Trigonal PdRuF6 from first principles

PdRuF6 was built from PdRuF6 (R-3; itself a constructed crystal) by rearranging the Ru and Pd atoms into a pattern of space group P-3.

Method
We optimised the atoms and lattice with plane-wave PBEsol in VASP, keeping the symmetry. We then ran r2SCAN (GPAW) on the result. For comparison we relaxed it with the machine-learned potential SevenNet-0.

Computing times, on virtual CPUs of a shared Intel Xeon server
Method | k-points | One run
PBEsol (VASP) | 8×8×3 | not given
r2SCAN (GPAW) | 8×8×3 | 3.3 h on 8 CPUs
SevenNet-0 | n/a | under 1 s on 1 CPU
One run is the wall time to compute the 24-atom cell from scratch, at fixed geometry with those k-points, plus any analysis of its bands, orbitals and charges, which differs between methods.

PBEsol often misses the gap of magnetic compounds like this one. The spins were started parallel, and another order may lie lower.

Structure
data_PdRuF6
_symmetry_space_group_name_H-M 'P-3'
_symmetry_Int_Tables_number 147
_cell_length_a 4.993
_cell_length_b 4.993
_cell_length_c 14.027
_cell_angle_alpha 90
_cell_angle_beta 90
_cell_angle_gamma 120
loop_
_atom_site_label
_atom_site_fract_x
_atom_site_fract_y
_atom_site_fract_z
F1 0.0119 0.6627 0.2599
F2 0.0219 0.3381 0.4202
F3 0.326 0.0148 0.0852
Ru1 0.3333 0.6667 0.3364
Pd1 0 0 0
Pd2 0.6667 0.3333 0.1705
Ru2 0 0 0.5

Properties
Property | PBEsol | SevenNet-0 | r2SCAN
Formation energy (eV/atom) | −1.439 | −1.402 | n/a
Spin moment per atom (μB) | 0.08 | n/a | 0.00
Volume per atom (Å³) | 12.62 | 13.94 | n/a
Bulk modulus (GPa) | n/a | 21 | n/a

It has no band gap in PBEsol, and the states at the Fermi level are mainly Ru d, Pd d and F p. PBEsol+DMFT in the program w2dynamics has no result, as its self-consistent loop didn't settle.

Stability
At 0 K, SevenNet-0 finds no imaginary vibration at the zone centre. In PBEsol another ordering, of space group R-3, lies 44 meV/atom lower.